Relaxed surfaces of FeBe2 (P3m1)

Miller indices refer to the conventional cell with roughly a = 4.2 Å, c = 13.7 Å. A slab's termination, or an adsorbate's site, needn't be the most stable one. Unless it was free, the lattice is the bulk crystal's, which may come from another functional.

A (0001) slab (32 Be and 16 Fe atoms, net moment 1.2 μB), relaxed in RPBE with the first 36 atoms held:
48
Lattice="4.2244 0 0 -2.1122 3.6585 0 0 0 40.4967" pbc="T T F"
Fe 0 2.439 10.591
Be 0 0 11.051
Fe 2.112 1.219 11.407
Be 0 1.248 12.741
Be -1.031 3.034 12.741
Be 1.031 3.034 12.741
Fe 2.112 1.219 14.031
Be 0 0 14.452
Fe 0 2.439 14.857
Be 1.08 0.623 16.155
Be 3.145 0.623 16.155
Be 2.112 2.412 16.155
Fe 0 2.439 17.488
Be 0 0 17.871
Fe 2.112 1.219 18.249
Be 0 1.247 19.578
Be -1.033 3.035 19.578
Be 1.033 3.035 19.578
Be 2.112 1.219 20.919
Fe 0 0 21.372
Fe 0 2.439 21.802
Be 1.069 0.617 23.179
Be 3.155 0.617 23.179
Be 2.112 2.424 23.179
Fe 0 2.439 24.44
Be 0 0 24.9
Fe 2.112 1.219 25.256
Be 0 1.248 26.59
Be -1.031 3.034 26.59
Be 1.031 3.034 26.59
Fe 2.112 1.219 27.88
Be 0 0 28.301
Fe 0 2.439 28.706
Be 1.08 0.623 30.004
Be 3.145 0.623 30.004
Be 2.112 2.412 30.004
Fe 0 0 7.28
Be 2.112 1.219 7.451
Fe 0 2.439 8.07
Be 1.06 0.612 9.308
Be 3.164 0.612 9.308
Be 2.112 2.434 9.308
Fe 0 2.439 31.28
Be 0 0 31.689
Fe 2.112 1.219 32.185
Be 0 1.238 33.316
Be -1.04 3.039 33.316
Be 1.04 3.039 33.316

A (0001) slab with N added as an adsorbate (96 Be, 48 Fe and 1 N atoms, net moment 3.2 μB), relaxed in RPBE with the first 126 atoms held:
145
Lattice="0 7.3169 0 -6.3366 3.6585 0 0 0 40.4967" pbc="T T F"
Be 0 1.238 5.931
Be -5.264 3.039 5.931
Be -3.184 3.039 5.931
Be -1.04 3.039 5.931
Be -2.112 4.897 5.931
Be -5.297 6.698 5.931
Be -3.152 6.698 5.931
Be -1.072 6.698 5.931
Be -4.224 8.555 5.931
Fe -2.112 1.219 7.062
Fe -4.224 4.878 7.062
Fe 0 4.878 7.062
Be 0 0 7.558
Be -2.112 3.658 7.558
Be -4.224 7.317 7.558
Fe -4.224 2.439 7.967
Fe 0 2.439 7.967
Fe -2.112 6.097 7.967
Be -1.08 0.623 9.243
Be -2.112 2.412 9.243
Be -5.257 4.282 9.243
Be -3.192 4.282 9.243
Be -1.032 4.282 9.243
Be -4.224 6.07 9.243
Be 0 6.07 9.243
Be -5.304 7.94 9.243
Be -3.145 7.94 9.243
Fe -4.224 2.439 10.541
Fe 0 2.439 10.541
Fe -2.112 6.097 10.541
Be 0 0 10.946
Be -2.112 3.658 10.946
Be -4.224 7.317 10.946
Fe -2.112 1.219 11.367
Fe -4.224 4.878 11.367
Fe 0 4.878 11.367
Be 0 1.248 12.657
Be -5.256 3.034 12.657
Be -3.193 3.034 12.657
Be -1.031 3.034 12.657
Be -2.112 4.907 12.657
Be -5.305 6.693 12.657
Be -3.143 6.693 12.657
Be -1.081 6.693 12.657
Be -4.224 8.565 12.657
Fe -2.112 1.219 13.991
Fe -4.224 4.878 13.991
Fe 0 4.878 13.991
Be 0 0 14.347
Be -2.112 3.658 14.347
Be -4.224 7.317 14.347
Fe -4.224 2.439 14.807
Fe 0 2.439 14.807
Fe -2.112 6.097 14.807
Be -1.069 0.617 16.067
Be -2.112 2.424 16.067
Be -5.267 4.276 16.067
Be -3.181 4.276 16.067
Be -1.043 4.276 16.067
Be -4.224 6.082 16.067
Be 0 6.082 16.067
Be -5.294 7.934 16.067
Be -3.155 7.934 16.067
Fe -4.224 2.439 17.445
Fe 0 2.439 17.445
Fe -2.112 6.097 17.445
Fe 0 0 17.875
Fe -2.112 3.658 17.875
Fe -4.224 7.317 17.875
Be -2.112 1.219 18.328
Be -4.224 4.878 18.328
Be 0 4.878 18.328
Be 0 1.247 19.669
Be -5.257 3.035 19.669
Be -3.192 3.035 19.669
Be -1.033 3.035 19.669
Be -2.112 4.905 19.669
Be -5.304 6.694 19.669
Be -3.145 6.694 19.669
Be -1.08 6.694 19.669
Be -4.224 8.563 19.669
Fe -2.112 1.219 20.998
Fe -4.224 4.878 20.998
Fe 0 4.878 20.998
Be 0 0 21.375
Be -2.112 3.658 21.375
Be -4.224 7.317 21.375
Fe -4.224 2.439 21.758
Fe 0 2.439 21.758
Fe -2.112 6.097 21.758
Be -1.08 0.623 23.092
Be -2.112 2.412 23.092
Be -5.257 4.282 23.092
Be -3.192 4.282 23.092
Be -1.032 4.282 23.092
Be -4.224 6.07 23.092
Be 0 6.07 23.092
Be -5.304 7.94 23.092
Be -3.145 7.94 23.092
Fe -4.224 2.439 24.39
Fe 0 2.439 24.39
Fe -2.112 6.097 24.39
Be 0 0 24.795
Be -2.112 3.658 24.795
Be -4.224 7.317 24.795
Fe -2.112 1.219 25.216
Fe -4.224 4.878 25.216
Fe 0 4.878 25.216
Be 0 1.248 26.506
Be -5.256 3.034 26.506
Be -3.193 3.034 26.506
Be -1.031 3.034 26.506
Be -2.112 4.907 26.506
Be -5.305 6.693 26.506
Be -3.143 6.693 26.506
Be -1.081 6.693 26.506
Be -4.224 8.565 26.506
Fe -2.112 1.219 27.84
Fe -4.224 4.878 27.84
Fe 0 4.878 27.84
Be 0 0 28.196
Be -2.112 3.658 28.196
Be -4.224 7.317 28.196
Fe -4.224 2.439 28.656
Fe 0 2.439 28.656
Fe -2.112 6.097 28.656
Be -5.279 4.298 29.91
Be -3.17 4.298 29.91
Be -4.224 6.099 29.948
Be -5.299 7.925 29.932
Be -3.15 7.925 29.932
Be -1.037 0.614 29.958
Be -2.129 2.438 29.963
Be -1.076 4.273 29.958
Be -6.32 9.755 29.963
Fe -0.017 2.466 31.191
Fe -2.095 6.124 31.191
Fe -4.224 9.673 31.185
Be -2.024 1.187 31.786
Be -0.089 4.845 31.786
Be -4.224 5.078 31.888
Fe -6.161 3.685 32.013
Fe -2.288 3.685 32.013
Fe -4.224 7.377 31.968
N -4.224 3.586 32.536
